Relaxed surfaces of Tm2V3Ge4 (Pnma)

Miller indices refer to the conventional cell with roughly a = 6.8 Å, b = 13.1 Å, c = 7.0 Å. A slab's termination, or an adsorbate's site, needn't be the most stable one. Unless it was free, the lattice is the bulk crystal's, which may come from another functional.

A (010) slab with N added as an adsorbate (16 Ge, 1 N, 8 Tm and 12 V atoms), relaxed in RPBE with the first 24 atoms held:
37
Lattice="6.8338 0 0 0 7.0106 0 0 0 27.2338" pbc="T T F"
Ge 5.829 3.871 6.402
Ge 2.412 6.645 6.402
Tm 6.822 1.108 6.922
Tm 3.405 2.397 6.922
V 1.049 4.756 7.527
V 4.466 5.76 7.527
Ge 4.706 0.972 9.002
Ge 1.289 2.534 9.002
V 5.72 3.638 9.139
Ge 3.156 4.387 9.1
Ge 6.573 6.129 9.1
V 2.304 6.878 9.139
V 1.076 4.674 10.678
V 4.493 5.842 10.678
Tm 6.785 1.225 11.114
Tm 3.368 2.28 11.114
Ge 5.649 3.83 11.785
Ge 2.232 6.686 11.785
Ge 4.602 0.324 12.949
Ge 1.185 3.181 12.949
Tm 3.466 4.73 13.62
Tm 0.049 5.785 13.62
V 2.341 1.168 14.055
V 5.758 2.337 14.055
V 4.574 0.126 15.577
Ge 0.295 0.874 15.648
V 1.097 3.399 15.609
Ge 2.144 6.046 15.635
Ge 3.634 2.584 15.738
Ge 5.493 4.519 15.73
V 5.946 2.421 17.164
V 2.299 0.885 17.543
Tm 3.37 4.902 17.937
Tm 0.084 5.76 17.885
Ge 4.745 0.531 18.241
Ge 1.117 3.079 18.383
N 1.959 6.635 18.645

A (010) slab with N added as an adsorbate (16 Ge, 1 N, 8 Tm and 12 V atoms), relaxed in RPBE with the first 24 atoms held:
37
Lattice="6.8338 0 0 0 7.0106 0 0 0 27.2338" pbc="T T F"
Ge 5.829 3.871 6.402
Ge 2.412 6.645 6.402
Tm 6.822 1.108 6.922
Tm 3.405 2.397 6.922
V 1.049 4.756 7.527
V 4.466 5.76 7.527
Ge 4.706 0.972 9.002
Ge 1.289 2.534 9.002
V 5.72 3.638 9.139
Ge 3.156 4.387 9.1
Ge 6.573 6.129 9.1
V 2.304 6.878 9.139
V 1.076 4.674 10.678
V 4.493 5.842 10.678
Tm 6.785 1.225 11.114
Tm 3.368 2.28 11.114
Ge 5.649 3.83 11.785
Ge 2.232 6.686 11.785
Ge 4.602 0.324 12.949
Ge 1.185 3.181 12.949
Tm 3.466 4.73 13.62
Tm 0.049 5.785 13.62
V 2.341 1.168 14.055
V 5.758 2.337 14.055
Ge 3.67 2.645 15.473
V 1.158 3.391 15.601
V 4.536 0.123 15.67
Ge 0.288 0.916 15.653
Ge 5.547 4.448 15.78
Ge 2.158 6.023 15.781
V 2.581 1.278 17.227
V 5.509 2.109 17.29
Tm 0.064 5.915 17.794
Tm 3.36 4.297 17.91
Ge 0.817 3.07 18.246
N 3.978 2.071 18.374
Ge 4.405 0.07 18.542

A (010) slab (16 Ge, 8 Tm and 12 V atoms), relaxed in RPBE with the first 24 atoms held:
36
Lattice="6.8338 0 0 0 7.0106 0 0 0 27.2338" pbc="T T F"
Ge 5.829 3.871 6.402
Ge 2.412 6.645 6.402
Tm 6.822 1.108 6.922
Tm 3.405 2.397 6.922
V 1.049 4.756 7.527
V 4.466 5.76 7.527
Ge 4.706 0.972 9.002
Ge 1.289 2.534 9.002
V 5.72 3.638 9.139
Ge 3.156 4.387 9.1
Ge 6.573 6.129 9.1
V 2.304 6.878 9.139
V 1.076 4.674 10.678
V 4.493 5.842 10.678
Tm 6.785 1.225 11.114
Tm 3.368 2.28 11.114
Ge 5.649 3.83 11.785
Ge 2.232 6.686 11.785
Ge 4.602 0.324 12.949
Ge 1.185 3.181 12.949
Tm 3.466 4.73 13.62
Tm 0.049 5.785 13.62
V 2.341 1.168 14.055
V 5.758 2.337 14.055
V 4.53 0.133 15.595
Ge 0.262 0.882 15.634
Ge 3.678 2.624 15.634
V 1.113 3.374 15.592
Ge 5.546 4.478 15.733
Ge 2.128 6.038 15.731
V 2.369 1.25 17.208
V 5.787 2.255 17.207
Tm 3.431 4.616 17.814
Tm 0.013 5.906 17.815
Ge 4.42 0.367 18.333
Ge 1.004 3.143 18.331
